Relaxed surfaces of Ca4S3 (I-43d)

Miller indices refer to the conventional cell with roughly a = 8.5 Å. A slab's termination, or an adsorbate's site, needn't be the most stable one. Unless it was free, the lattice is the bulk crystal's, which may come from another functional.

A (211) slab (24 Ca and 18 S atoms, net moment 5.1 μB), relaxed in r2SCAN+rVV10 with the first 18 atoms held:
42
Lattice="7.3445 0 0 0 11.9936 0 0 0 25.0737" pbc="T T F"
Ca 3.343 0 10.639
Ca 7.015 5.997 10.639
Ca 4.567 8.188 10.972
Ca 0.895 9.802 10.972
Ca 2.213 2.998 11.438
Ca 5.885 2.998 11.438
S 0.612 0.75 11.871
S 4.284 5.247 11.871
Ca 2.119 6.804 12.703
S 6.733 8.246 12.737
S 3.06 9.745 12.737
Ca 5.791 11.186 12.703
S 4.284 1.499 13.169
S 0.612 4.498 13.169
Ca 2.119 0 14.101
Ca 5.791 5.997 14.101
Ca 7.015 2.191 14.435
Ca 3.343 3.806 14.435
Ca 2.258 2.008 7.351
Ca 5.93 3.988 7.351
Ca 7.251 8.815 7.825
Ca 3.579 9.175 7.825
S 5.383 6.784 8.557
S 1.711 11.207 8.557
Ca 6.689 0.739 9.023
Ca 3.017 5.257 9.023
S 4.1 2.437 9.392
S 0.428 3.56 9.392
S 1.894 7.624 9.841
S 5.566 10.366 9.841
S 3.226 6.805 15.201
S 6.898 11.186 15.201
Ca 1.182 8.838 15.456
Ca 4.854 9.153 15.456
S 1.817 2.229 16.015
S 5.489 3.768 16.015
S 6.619 7.234 16.537
S 2.947 10.756 16.537
Ca 4.227 1.353 17.271
Ca 0.554 4.644 17.271
Ca 0.76 0.222 17.592
Ca 4.432 5.775 17.592

A (211) slab (24 Ca and 18 S atoms, net moment 9.6 μB), relaxed in r2SCAN+rVV10 with the first 16 atoms held:
42
Lattice="7.3445 0 0 0 11.9936 0 0 0 25.4068" pbc="T T F"
Ca 4.567 8.188 10.972
Ca 0.895 9.802 10.972
Ca 2.213 2.998 11.438
Ca 5.885 2.998 11.438
S 0.612 0.75 11.871
S 4.284 5.247 11.871
Ca 2.119 6.804 12.703
S 6.733 8.246 12.737
S 3.06 9.745 12.737
Ca 5.791 11.186 12.703
S 4.284 1.499 13.169
S 0.612 4.498 13.169
Ca 2.119 0 14.101
Ca 5.791 5.997 14.101
Ca 7.015 2.191 14.435
Ca 3.343 3.806 14.435
Ca 5.872 4.01 7.542
Ca 3.626 8.973 7.762
Ca 7.286 8.733 7.858
S 1.746 10.906 8.529
S 5.387 6.73 8.602
Ca 7.061 0.754 9.042
Ca 2.973 5.179 9.084
S 4.169 2.592 9.3
S 0.443 3.61 9.409
S 5.612 10.353 9.731
S 1.93 7.577 9.878
Ca 3.518 0.103 10.256
Ca 7.098 5.973 10.633
Ca 0.961 9.093 14.91
S 3.222 6.711 15.222
S 6.531 11.386 15.342
Ca 4.744 9.065 15.822
S 5.516 3.773 16.076
S 1.847 2.194 16.192
S 6.865 7.288 16.421
S 2.694 10.636 16.545
Ca 4.409 1.035 16.649
Ca 0.708 4.732 17.003
Ca 0.601 0.057 17.632
Ca 4.602 5.939 17.671
Ca 1.556 8.172 18.282

A (111) slab (40 Ca and 30 S atoms, net moment 17.1 μB), relaxed in r2SCAN+rVV10 with the first 28 atoms held:
70
Lattice="11.9936 0 0 5.9968 10.3868 0 0 0 28.579" pbc="T T F"
S 9.745 0.433 12.124
S 1.499 1.731 12.124
S 6.746 8.223 12.124
Ca 14.185 4.727 12.406
Ca 8.995 6.125 12.406
Ca 12.801 9.921 12.406
Ca 5.997 3.462 12.5
S 11.244 4.761 13.348
S 14.242 7.357 13.348
S 10.494 8.656 13.348
Ca 3.806 1.265 13.63
Ca 8.995 2.663 13.63
Ca 5.19 6.458 13.63
Ca 0 0 13.724
S 6.746 1.298 14.572
S 3.748 3.895 14.572
S 7.496 5.193 14.572
Ca 12.801 2.996 14.855
Ca 11.994 6.925 14.949
Ca 8.188 8.19 14.855
Ca 14.992 9.588 14.855
S 2.249 0.433 15.796
S 10.494 1.731 15.796
S 5.247 8.223 15.796
Ca 9.802 4.727 16.079
Ca 14.992 6.125 16.079
Ca 11.186 9.921 16.079
Ca 5.997 3.462 16.173
Ca 12.833 2.766 7.535
Ca 7.972 8.277 7.535
Ca 15.175 9.731 7.535
Ca 9.899 4.83 8.458
Ca 14.855 6.158 8.458
Ca 11.227 9.786 8.458
S 2.298 0.437 8.634
S 10.467 1.772 8.634
S 5.226 8.178 8.634
S 12.778 4.664 9.752
S 9.643 7.375 9.752
S 13.559 8.735 9.752
Ca 7.926 1.498 9.934
Ca 3.331 2.773 9.934
Ca 6.733 6.115 9.934
Ca 0 0 10.065
S 5.193 1.097 10.951
S 8.447 3.949 10.951
S 4.35 5.341 10.951
Ca 11.994 6.925 11.13
Ca 11.145 2.988 11.202
Ca 15.827 8.158 11.202
Ca 9.009 9.627 11.202
S 12.603 4.754 16.973
S 9.809 7.482 16.973
S 13.569 8.538 16.973
Ca 0 0 17.456
Ca 7.971 0.961 17.707
Ca 2.844 3.003 17.707
Ca 7.176 6.422 17.707
S 5.154 1.452 18.082
S 8.159 3.738 18.082
S 4.677 5.197 18.082
Ca 11.994 6.925 18.723
Ca 10.913 3.028 18.976
Ca 15.908 7.937 18.976
Ca 9.16 9.809 18.976
S 9.92 0.332 19.384
S 1.324 1.63 19.384
S 6.746 8.425 19.384
Ca 5.997 3.462 19.866
Ca 0 0 21.117

A (332) slab (48 Ca and 36 S atoms, net moment 13.5 μB), relaxed in r2SCAN+rVV10 with the first 32 atoms held:
84
Lattice="11.9936 0 0 0 14.0637 0 0 0 27.0854" pbc="T T F"
Ca 8.995 4.696 11.787
Ca 2.998 11.728 11.787
Ca 3.806 3.319 12.03
Ca 8.188 10.351 12.03
S 4.498 0.32 12.274
Ca 0 2.09 12.343
S 7.496 7.352 12.274
Ca 0 9.122 12.343
S 3.748 6.073 12.5
S 8.246 13.105 12.5
Ca 0.807 5.237 12.934
Ca 11.186 12.269 12.934
S 6.746 3.516 12.952
S 5.247 10.548 12.952
Ca 8.995 1.5 13.595
Ca 2.998 8.532 13.595
Ca 2.191 0.123 13.838
Ca 9.802 7.155 13.838
S 10.494 4.155 14.082
S 1.499 11.187 14.082
Ca 5.997 5.925 14.151
Ca 5.997 12.957 14.151
S 2.249 2.877 14.308
S 9.745 9.909 14.308
Ca 5.19 2.041 14.742
Ca 6.804 9.073 14.742
S 11.244 0.32 14.76
S 0.75 7.352 14.76
Ca 2.998 5.335 15.403
Ca 8.995 12.367 15.403
Ca 8.188 3.959 15.646
Ca 3.806 10.99 15.646
Ca 6.835 6.739 7.124
Ca 5.158 13.771 7.124
Ca 3.858 3.763 7.331
Ca 8.135 10.794 7.331
Ca 7.538 2.755 7.885
Ca 4.456 9.787 7.885
Ca 11.321 3.566 8.801
S 4.589 6.966 8.767
Ca 0.673 10.598 8.801
S 7.404 13.998 8.767
S 8.355 5.287 9.071
S 3.638 12.319 9.071
Ca 2.562 0.908 9.562
S 5.109 2.914 9.601
Ca 9.431 7.94 9.562
S 6.885 9.946 9.601
Ca 1.879 6.67 9.682
Ca 10.115 13.702 9.682
Ca 5.992 5.335 10.447
Ca 6.002 12.366 10.447
S 1.43 3.664 10.665
S 10.564 10.696 10.665
S 9.68 2.168 10.898
S 2.313 9.2 10.898
Ca 6.861 1.422 11.103
Ca 5.132 8.454 11.103
S 11.167 6.696 11.347
S 0.827 13.728 11.347
S 7.585 0.87 15.818
S 4.408 7.902 15.818
Ca 0.061 2.779 16.019
Ca 11.933 9.811 16.019
S 8.185 6.831 16.062
S 3.809 13.863 16.062
S 5.346 4.231 16.456
S 6.648 11.263 16.456
Ca 10.887 6 16.92
Ca 1.106 13.032 16.92
S 1.402 4.885 17.549
S 10.592 11.917 17.549
S 9.925 3.514 17.75
Ca 5.939 6.644 17.785
S 2.068 10.546 17.75
Ca 6.054 13.676 17.785
Ca 9.841 0.718 17.864
Ca 3.273 2.524 17.881
Ca 2.153 7.75 17.864
Ca 8.721 9.556 17.881
S 0.746 1.255 18.25
S 11.248 8.287 18.25
Ca 0.051 3.531 19.568
Ca 11.943 10.563 19.568

A (321) slab (40 Ca and 30 S atoms, net moment 7.8 μB), relaxed in r2SCAN+rVV10 with the first 29 atoms held:
70
Lattice="7.3445 0 0 -2.4482 18.3205 0 0 0 27.5732" pbc="T T F"
S 0.612 13.577 11.498
Ca 4.567 5.839 11.738
Ca 3.343 14.999 11.738
Ca 0.895 7.424 12.043
S 4.284 2.781 12.065
Ca 3.343 9.638 12.13
S 1.836 17.175 12.632
S 0.612 1.799 13.198
Ca 2.119 4.152 13.176
Ca -0.33 15.527 13.263
S -0.612 5.562 13.482
S 0.612 10.142 13.482
Ca -1.46 12.432 13.482
Ca 2.213 12.432 13.482
S 3.06 7.034 13.765
Ca 5.791 8.456 14.005
Ca 4.567 17.616 14.005
Ca 3.343 0.881 14.31
S 4.284 14.558 14.331
Ca 5.791 3.095 14.397
S 4.284 10.632 14.898
Ca 2.119 15.93 15.443
Ca 2.119 8.984 15.53
S 0.612 13.577 15.465
S 3.06 3.599 15.748
Ca 0.989 5.889 15.748
Ca 4.661 5.889 15.748
S -0.612 17.339 15.748
S 5.508 0.491 16.031
Ca 6.359 2.536 7.574
Ca 1.363 16.478 7.819
Ca 4.931 17.45 8.41
Ca 3.56 7.32 8.823
S 3.502 15.069 8.843
S 4.628 0.708 8.866
S 5.383 4.846 8.947
Ca -0.155 7.027 8.869
Ca 2.182 12.655 9.246
Ca 3.192 3.22 9.395
S 0.743 1.777 9.53
Ca -1.211 14.27 9.508
S 1.69 9.11 9.934
S 2.009 5.412 10.577
Ca -0.577 10.649 10.688
Ca 2.561 0.051 10.754
Ca -0.307 3.919 10.953
S 5.478 8.247 11.01
Ca 6.016 0.707 11.269
S 4.139 12.243 11.303
S -1.971 16.774 11.431
Ca 0.854 1.851 16.268
S -0.617 7.954 16.392
Ca -0.785 10.783 16.557
S 6.586 4.018 16.897
Ca -1.592 14.796 16.902
Ca 2.664 12.816 17.244
S 2.914 7.191 17.476
Ca 4.38 2.447 17.941
S 1.547 10.487 17.877
S 2.981 15.514 17.966
S 5.176 12.352 18.239
Ca 0.823 17.366 18.573
S 1.811 1.432 18.745
Ca 4.471 17.863 18.657
Ca 0.582 7.917 18.917
Ca 3.97 9.486 18.964
S -1.164 15.864 19.419
Ca 0.243 3.622 19.458
Ca -0.009 11.505 20.054
Ca 4.294 14.076 20.199

A (110) slab (32 Ca and 24 S atoms, net moment 1.1 μB), relaxed in r2SCAN+rVV10 with the first 18 atoms held:
56
Lattice="7.3445 0 0 -2.4482 13.849 0 0 0 27.0712" pbc="T T F"
S 1.836 3.895 12.008
Ca -0.33 5.659 11.95
S 4.284 10.82 12.008
Ca 2.119 12.584 11.95
Ca -0.236 1.731 12.757
Ca 3.437 1.731 12.757
Ca -1.46 8.656 12.757
Ca 2.213 8.656 12.757
S 5.508 3.895 13.507
S 0.612 10.82 13.507
Ca 3.343 5.659 13.564
Ca -1.554 12.584 13.564
S 5.508 0 14.256
S 0.612 6.925 14.256
Ca 0.895 3.928 14.948
Ca 3.343 10.853 14.948
S 1.836 1.298 15.006
S 4.284 8.223 15.006
Ca 5.688 2.525 7.261
Ca 1.469 5.267 7.388
S 0.452 0.68 7.701
Ca 3.755 12.419 7.745
S 3.034 3.16 8.231
S 4.902 9.969 8.245
Ca 3.095 0.37 8.641
Ca 5.839 7.415 8.753
Ca 2.45 8.963 8.985
S -0.674 4.695 9.181
S 1.587 11.668 9.264
Ca 0.728 2.396 9.741
Ca -0.866 10.988 10.197
Ca 4.251 4.172 10.374
S 5.308 1.418 10.672
S 0.333 8.333 10.704
S 1.769 0.072 11.317
S 4.282 6.928 11.309
Ca 0.866 12.885 16.049
S 3.029 4.99 16.203
S -1.788 11.82 16.188
Ca 5.681 5.92 16.268
Ca -0.56 9.302 16.385
Ca 4.053 2.506 16.643
Ca -0.055 0.672 17.104
S 6.635 3.471 17.16
S 1.849 10.505 17.178
Ca 2.738 7.783 17.251
S 0.225 7.043 17.881
S 4.663 0.178 18.134
Ca 1.56 4.67 18.614
Ca 4.289 11.086 18.632
S -1.533 13.243 19.437
Ca 0.696 11.542 19.633
Ca 5.533 3.865 19.845
Ca 5.881 7.807 19.814
Ca 2.643 1.39 20.028
Ca 5.947 0.146 20.725
